Relaxed crystal structures

KMn5Ge3 (P4/mmm), relaxed in r2SCAN:
{"group": "P4/mmm", "cell": {"a": 4.427, "c": 8.434}, "sites": [["K", "1b", 0, 0, 0.5], ["Ge", "1a", 0, 0, 0], ["Mn", "1c", 0.5, 0.5, 0], ["Mn", "4i", 0, 0.5, 0.1751], ["Ge", "2h", 0.5, 0.5, 0.331]]}

Mn4GeBi (P4/nmm), relaxed in r2SCAN:
{"group": "P4/nmm", "origin": 1, "cell": {"a": 3.887, "c": 14.388}, "sites": [["Mn", "2a", 0, 0, 0], ["Ge", "2c", 0, 0.5, 0.1278], ["Mn", "2c", 0, 0.5, 0.8741], ["Mn", "4f", 0, 0, 0.2558], ["Bi", "2c", 0, 0.5, 0.6048]]}

Mn4PbGe (P4/nmm), relaxed in r2SCAN:
{"group": "P4/nmm", "origin": 1, "cell": {"a": 3.764, "c": 15.003}, "sites": [["Mn", "2a", 0, 0, 0], ["Ge", "2c", 0, 0.5, 0.1253], ["Mn", "2c", 0, 0.5, 0.876], ["Mn", "4f", 0, 0, 0.2574], ["Pb", "2c", 0, 0.5, 0.588]]}

NaMn4Ge2 (P4/nmm), relaxed in r2SCAN:
{"group": "P4/nmm", "origin": 1, "cell": {"a": 4.032, "c": 14.435}, "sites": [["Mn", "2a", 0, 0, 0], ["Ge", "2c", 0, 0.5, 0.125], ["Mn", "2c", 0, 0.5, 0.8791], ["Mn", "4f", 0, 0, 0.2466], ["Ge", "2c", 0, 0.5, 0.6476], ["Na", "2c", 0, 0.5, 0.4279]]}

Mn4SnGe (P4/nmm), relaxed in r2SCAN:
{"group": "P4/nmm", "origin": 1, "cell": {"a": 4.173, "c": 10.75}, "sites": [["Mn", "2a", 0, 0, 0], ["Ge", "2c", 0, 0.5, 0.1527], ["Mn", "2c", 0, 0.5, 0.8557], ["Mn", "4f", 0, 0, 0.3053], ["Sn", "2c", 0, 0.5, 0.5119]]}

Mn4PbGe (P4/nmm), relaxed in r2SCAN:
{"group": "P4/nmm", "origin": 1, "cell": {"a": 4.112, "c": 12.264}, "sites": [["Mn", "2a", 0, 0, 0], ["Ge", "2c", 0, 0.5, 0.1401], ["Mn", "2c", 0, 0.5, 0.869], ["Mn", "4f", 0, 0, 0.2737], ["Pb", "2c", 0, 0.5, 0.5486]]}

Na2Mn13Ge3 (I4/mmm), relaxed in r2SCAN:
{"group": "I4/mmm", "cell": {"a": 4.361, "c": 32.27}, "sites": [["Ge", "2a", 0, 0, 0], ["Mn", "2b", 0, 0, 0.5], ["Mn", "8g", 0, 0.5, 0.0496], ["Mn", "4e", 0, 0, 0.0966], ["Mn", "4e", 0, 0, 0.4023], ["Mn", "8g", 0, 0.5, 0.1437], ["Ge", "4e", 0, 0, 0.1855], ["Na", "4e", 0, 0, 0.2812]]}

RbMn6Ge2 (P4/mmm), relaxed in r2SCAN:
{"group": "P4/mmm", "cell": {"a": 4.404, "c": 9.715}, "sites": [["Rb", "1b", 0, 0, 0.5], ["Mn", "1a", 0, 0, 0], ["Mn", "1c", 0.5, 0.5, 0], ["Mn", "4i", 0, 0.5, 0.1584], ["Ge", "2h", 0.5, 0.5, 0.2862]]}

CsMn6Ge2 (P4/mmm), relaxed in r2SCAN:
{"group": "P4/mmm", "cell": {"a": 4.42, "c": 10.229}, "sites": [["Cs", "1b", 0, 0, 0.5], ["Mn", "1a", 0, 0, 0], ["Mn", "1c", 0.5, 0.5, 0], ["Mn", "4i", 0, 0.5, 0.1497], ["Ge", "2h", 0.5, 0.5, 0.2691]]}

RbMn7Ge2 (Cmcm), relaxed in r2SCAN:
{"group": "Cmcm", "cell": {"a": 4.412, "b": 42.19, "c": 4.414}, "sites": [["Mn", "4c", 0, 0.0185, 0.25], ["Mn", "4c", 0, 0.4824, 0.25], ["Mn", "4c", 0, 0.9459, 0.25], ["Mn", "4c", 0, 0.5542, 0.25], ["Mn", "4c", 0, 0.0907, 0.25], ["Mn", "4c", 0, 0.4091, 0.25], ["Mn", "4c", 0, 0.2498, 0.25], ["Ge", "4c", 0, 0.8798, 0.25], ["Ge", "4c", 0, 0.7784, 0.25], ["Rb", "4c", 0, 0.6711, 0.25]]}

KMn5Ge3 (I4/mmm), relaxed in r2SCAN:
{"group": "I4/mmm", "cell": {"a": 4.494, "c": 32.565}, "sites": [["Ge", "2a", 0, 0, 0], ["Ge", "2b", 0, 0, 0.5], ["Mn", "8g", 0, 0.5, 0.0422], ["Mn", "4e", 0, 0, 0.0879], ["Ge", "4e", 0, 0, 0.411], ["Mn", "8g", 0, 0.5, 0.1323], ["Ge", "4e", 0, 0, 0.1719], ["K", "4e", 0, 0, 0.285]]}

KMn5Ge3 (P4/nmm), relaxed in r2SCAN:
{"group": "P4/nmm", "origin": 1, "cell": {"a": 4.269, "c": 18.662}, "sites": [["Mn", "2a", 0, 0, 0], ["Ge", "2c", 0, 0.5, 0.0852], ["Mn", "2c", 0, 0.5, 0.9219], ["Mn", "4f", 0, 0, 0.1634], ["Ge", "2c", 0, 0.5, 0.7701], ["K", "2c", 0, 0.5, 0.3316], ["Ge", "2c", 0, 0.5, 0.5702], ["Mn", "2b", 0, 0, 0.5]]}

KMn5Ge3 (Cmcm), relaxed in r2SCAN:
{"group": "Cmcm", "cell": {"a": 3.995, "b": 13.551, "c": 12.827}, "sites": [["K", "4c", 0, 0.166, 0.25], ["Mn", "4a", 0, 0, 0], ["Mn", "8f", 0, 0.1937, 0.5626], ["Mn", "8f", 0, 0.4487, 0.1444], ["Ge", "4c", 0, 0.8855, 0.25], ["Ge", "8f", 0, 0.3813, 0.545]]}
